Relaxed structures from a DFT study of gaseous YCl3(OH2); name: aquatrichloroyttrium

They can include metastable forms and fragments. An ion may have rearranged or come apart. Learned potentials proposed many of the starting structures.

The neutral form of YCl3(OH2) (3 Cl, 2 H, 1 O and 1 Y atoms, singlet), relaxed in ωB97X-D3(BJ):
7
pbc="F F F"
Y -0.845 0.205 -0.556
Cl -1.294 -1.258 -2.466
Cl 0.205 2.389 -0.984
Cl -2.071 -0.174 1.544
O 1.12 -0.486 0.526
H 1.866 0.127 0.504
H 1.02 -0.804 1.432

The cation of YCl3(OH2) (3 Cl, 2 H, 1 O and 1 Y atoms, charge +1, doublet), relaxed in ωB97X-D3(BJ):
7
pbc="F F F"
Y -0.61 0.366 -0.273
Cl -1.987 -1.163 -1.748
Cl -0.351 2.716 -0.53
Cl -2.583 -0.801 0.793
O 1.49 -0.293 0.46
H 2.213 0.34 0.59
H 1.829 -1.165 0.707

The anion of YCl3(OH2) (3 Cl, 2 H, 1 O and 1 Y atoms, charge -1, doublet), relaxed in ωB97X-D3(BJ):
7
pbc="F F F"
Y -0.394 -0.344 -0.926
Cl -2.192 -0.323 -2.679
Cl 0.617 2.018 -0.985
Cl -1.527 -1.302 1.174
O 1.324 -0.269 0.906
H 1.463 0.689 0.882
H 0.71 -0.468 1.629

The neutral form of YCl2(OH2) (2 Cl, 2 H, 1 O and 1 Y atoms, doublet), relaxed in ωB97X-D3(BJ):
6
pbc="F F F"
Y -1.185 0.002 0.176
Cl -2.769 1.764 -0.449
Cl -0.049 -0.588 2.299
O 1.016 -0.201 -0.641
H 1.413 -0.475 -1.475
H 1.574 -0.502 0.091

The cation of YCl2(OH2) (2 Cl, 2 H, 1 O and 1 Y atoms, charge +1, singlet), relaxed in ωB97X-D3(BJ):
6
pbc="F F F"
Y -1.165 -0.424 0.219
Cl -2.094 1.655 -0.438
Cl -0.643 -0.833 2.494
O 0.943 -0.246 -0.677
H 1.202 0.393 -1.357
H 1.756 -0.545 -0.241

The anion of YCl2(OH2) (2 Cl, 2 H, 1 O and 1 Y atoms, charge -1, singlet), relaxed in ωB97X-D3(BJ):
6
pbc="F F F"
Y -1.142 -0.403 -1.338
Cl -2.265 0.119 -3.5
Cl -0.869 -1.462 0.924
O 1.696 0.693 1.582
H 1.56 1.052 0.698
H 1.021 0.001 1.634
